Relaxed structures from a DFT study of one Ag atom on free-standing monolayer 1H-TaS2 with two S vacancies, one in each face and as close as they can be

They can include metastable forms and reference structures, such as a clean host or a free molecule. Learned potentials proposed many of the starting structures, and made any amorphous part.

A slab (S30Ta16), relaxed in rev-vdW-DF2:
46
Lattice="13.3021 0 0 -6.6511 11.52 0 0 0 17" pbc="T T F"
S 6.648 0.001 6.903
S 10.04 0.033 6.948
S 1.644 2.807 6.947
S 11.642 2.808 6.948
S 8.332 2.87 6.944
S -0.004 5.755 6.943
S 3.32 5.763 6.916
S 9.973 5.762 6.903
S -1.671 8.644 6.94
S 1.665 8.646 6.943
S 5.042 8.692 6.947
S 3.249 0.031 6.951
S 4.965 2.873 6.956
S 6.645 5.783 6.956
S 8.248 8.69 6.951
Ta 1.613 0.932 8.5
Ta 5.034 0.938 8.5
Ta 8.267 0.945 8.5
Ta 11.678 0.938 8.5
Ta -0.009 3.815 8.5
Ta 6.67 3.829 8.5
Ta 3.321 3.876 8.5
Ta 9.966 3.887 8.5
Ta -1.686 6.711 8.5
Ta 1.676 6.712 8.5
Ta 4.955 6.705 8.5
Ta 8.356 6.691 8.5
Ta -3.336 9.606 8.5
Ta -0.004 9.624 8.5
Ta 3.343 9.62 8.5
Ta 6.65 9.656 8.5
S 3.249 0.031 10.048
S 4.965 2.873 10.044
S 6.645 5.783 10.044
S 8.248 8.69 10.049
S 6.648 0.001 10.097
S 10.04 0.033 10.052
S 1.644 2.807 10.053
S 11.642 2.808 10.052
S 8.332 2.87 10.056
S -0.004 5.755 10.057
S 3.32 5.763 10.084
S 9.973 5.762 10.097
S -1.671 8.644 10.06
S 1.665 8.646 10.057
S 5.042 8.692 10.053

A slab (AgS30Ta16, net moment 1.2 μB), relaxed in rev-vdW-DF2:
47
Lattice="13.3021 0 0 -6.6511 11.52 0 0 0 17" pbc="T T F"
S 3.253 0.018 6.676
S 6.644 0.005 6.706
S 10.045 0.002 6.659
S 1.634 2.819 6.675
S 11.672 2.82 6.659
S 4.97 2.884 6.681
S 8.315 2.88 6.702
S 0.012 5.742 6.662
S 3.324 5.761 6.685
S 6.639 5.774 6.682
S 9.968 5.764 6.706
S 1.685 8.639 6.662
S -1.681 8.651 6.698
S 5.027 8.696 6.675
S 8.262 8.694 6.675
Ta 8.366 0.944 8.245
Ta 1.624 0.95 8.232
Ta 4.971 0.973 8.24
Ta 11.619 0.972 8.237
Ta -0.011 3.824 8.247
Ta 3.309 3.843 8.242
Ta 6.64 3.846 8.244
Ta 10.016 3.803 8.245
Ta -1.608 6.7 8.244
Ta 1.643 6.732 8.245
Ta 4.977 6.734 8.242
Ta 8.294 6.729 8.24
Ta -3.362 9.621 8.245
Ta 0.045 9.563 8.244
Ta 3.334 9.618 8.247
Ta 6.64 9.637 8.232
S 3.26 0.011 9.808
S 6.642 0.007 9.784
S -1.63 2.837 9.833
S 1.631 2.829 9.811
S 4.967 2.881 9.808
S 8.314 2.88 9.793
S 0.012 5.745 9.828
S 3.327 5.759 9.805
S 6.639 5.778 9.807
S 9.966 5.765 9.784
S 1.682 8.637 9.828
S -1.68 8.65 9.791
S 5.017 8.693 9.812
S 8.273 8.691 9.808
S 3.38 11.513 9.833
Ag 13.275 0.015 10.341

A slab (S30Ta16), relaxed in rev-vdW-DF2:
46
Lattice="13.3021 0 0 -6.6511 11.52 0 0 0 17" pbc="T T F"
S 3.25 0.031 6.94
S 6.643 0.007 6.949
S 10.052 0.006 6.912
S 1.644 2.81 6.948
S 11.672 2.812 6.912
S 4.965 2.878 6.94
S 0.016 5.745 6.917
S 3.321 5.762 6.916
S 6.64 5.782 6.941
S 9.966 5.764 6.949
S 1.683 8.633 6.916
S 5.039 8.691 6.948
S 8.248 8.69 6.941
S 8.318 2.878 6.969
S -1.682 8.651 6.963
Ta 1.622 0.941 8.5
Ta 8.359 0.922 8.5
Ta 4.989 0.966 8.5
Ta 11.597 0.984 8.5
Ta -0.018 3.831 8.5
Ta 10.032 3.819 8.5
Ta 3.322 3.875 8.5
Ta 6.633 3.85 8.5
Ta -1.618 6.68 8.5
Ta 1.661 6.721 8.5
Ta 4.954 6.706 8.5
Ta 8.309 6.716 8.5
Ta -3.37 9.625 8.5
Ta 0.057 9.581 8.5
Ta 3.323 9.62 8.5
Ta 6.647 9.646 8.499
S 8.318 2.877 10.031
S -1.682 8.651 10.037
S 3.25 0.032 10.059
S 6.643 0.006 10.051
S 10.052 0.006 10.088
S 1.644 2.81 10.052
S 11.671 2.812 10.088
S 4.964 2.878 10.06
S 0.015 5.745 10.083
S 3.321 5.762 10.084
S 6.64 5.782 10.059
S 9.966 5.763 10.051
S 1.683 8.633 10.083
S 5.039 8.691 10.052
S 8.248 8.69 10.059
